Relaxed crystal structures

LiMgPtSn (F-43m), relaxed in PBE:
{"group": "F-43m", "cell": {"a": 6.496}, "sites": [["Li", "4a", 0, 0, 0], ["Mg", "4c", 0.25, 0.25, 0.25], ["Pt", "4b", 0.5, 0.5, 0.5], ["Sn", "4d", 0.75, 0.75, 0.75]]}

MgPtSb (F-43m), relaxed in PBE:
{"group": "F-43m", "cell": {"a": 6.357}, "sites": [["Mg", "4c", 0.25, 0.25, 0.25], ["Pt", "4b", 0.5, 0.5, 0.5], ["Sb", "4d", 0.75, 0.75, 0.75]]}

MgTiOsPt (F-43m), relaxed in PBE:
{"group": "F-43m", "cell": {"a": 6.237}, "sites": [["Os", "4a", 0, 0, 0], ["Mg", "4c", 0.25, 0.25, 0.25], ["Pt", "4b", 0.5, 0.5, 0.5], ["Ti", "4d", 0.75, 0.75, 0.75]]}

MgW4Pt5 (P4/m), relaxed in PBE:
{"group": "P4/m", "cell": {"a": 6.217, "c": 4.079}, "sites": [["Mg", "1a", 0, 0, 0], ["W", "4j", 0.4184, 0.2073, 0], ["Pt", "1d", 0.5, 0.5, 0.5], ["Pt", "4k", 0.1012, 0.3063, 0.5]]}

MgWPt8 (P4/m), relaxed in PBE:
{"group": "P4/m", "cell": {"a": 6.262, "c": 4.004}, "sites": [["Mg", "1a", 0, 0, 0], ["Pt", "4j", 0.408, 0.2019, 0], ["W", "1d", 0.5, 0.5, 0.5], ["Pt", "4k", 0.109, 0.3003, 0.5]]}

MgTaRu2 (Fm-3m), relaxed in PBE:
{"group": "Fm-3m", "cell": {"a": 6.26}, "sites": [["Mg", "4a", 0, 0, 0], ["Ta", "4b", 0.5, 0.5, 0.5], ["Ru", "8c", 0.25, 0.25, 0.25]]}

Mg2Ta2Ru3Pt (P42/mcm), relaxed in PBE:
{"group": "P4_2/mcm", "cell": {"a": 6.256, "c": 6.366}, "sites": [["Pt", "2b", 0, 0, 0.25], ["Ru", "2d", 0.5, 0.5, 0.25], ["Ru", "4e", 0, 0.5, 0.25], ["Mg", "4i", 0.2486, 0.2486, 0], ["Ta", "4j", 0.2596, 0.2596, 0.5]]}

Mg2Ta2Os3Pt (P42/mcm), relaxed in PBE:
{"group": "P4_2/mcm", "cell": {"a": 6.281, "c": 6.391}, "sites": [["Pt", "2b", 0, 0, 0.25], ["Os", "2d", 0.5, 0.5, 0.25], ["Os", "4e", 0, 0.5, 0.25], ["Mg", "4i", 0.247, 0.247, 0], ["Ta", "4j", 0.2593, 0.2593, 0.5]]}

MgTa3Ru2Pt2 (P4/nmm), relaxed in PBE:
{"group": "P4/nmm", "origin": 1, "cell": {"a": 5.949, "c": 7.353}, "sites": [["Mg", "2c", 0, 0.5, 0.2492], ["Ta", "2c", 0, 0.5, 0.7414], ["Ta", "4f", 0, 0, 0.2738], ["Pt", "4d", 0.25, 0.25, 0], ["Ru", "4e", 0.25, 0.25, 0.5]]}

MgTi3Ru2Pt2 (P4/nmm), relaxed in PBE:
{"group": "P4/nmm", "origin": 1, "cell": {"a": 6.342, "c": 6.062}, "sites": [["Mg", "2c", 0, 0.5, 0.2428], ["Ti", "2c", 0, 0.5, 0.7318], ["Ti", "4f", 0, 0, 0.2593], ["Pt", "4d", 0.25, 0.25, 0], ["Ru", "4e", 0.25, 0.25, 0.5]]}

Mg2Ta2Ir3Pt (P42/mcm), relaxed in PBE:
{"group": "P4_2/mcm", "cell": {"a": 5.921, "c": 7.229}, "sites": [["Pt", "2b", 0, 0, 0.25], ["Ir", "2d", 0.5, 0.5, 0.25], ["Ir", "4e", 0, 0.5, 0.25], ["Mg", "4i", 0.2452, 0.2452, 0], ["Ta", "4j", 0.259, 0.259, 0.5]]}

Mg2Ta2Ru3Pt (Pn-3m), relaxed in PBE:
{"group": "Pn-3m", "origin": 1, "cell": {"a": 6.29}, "sites": [["Pt", "2a", 0, 0, 0], ["Ru", "6d", 0, 0.5, 0.5], ["Mg", "4b", 0.25, 0.25, 0.25], ["Ta", "4c", 0.75, 0.75, 0.75]]}
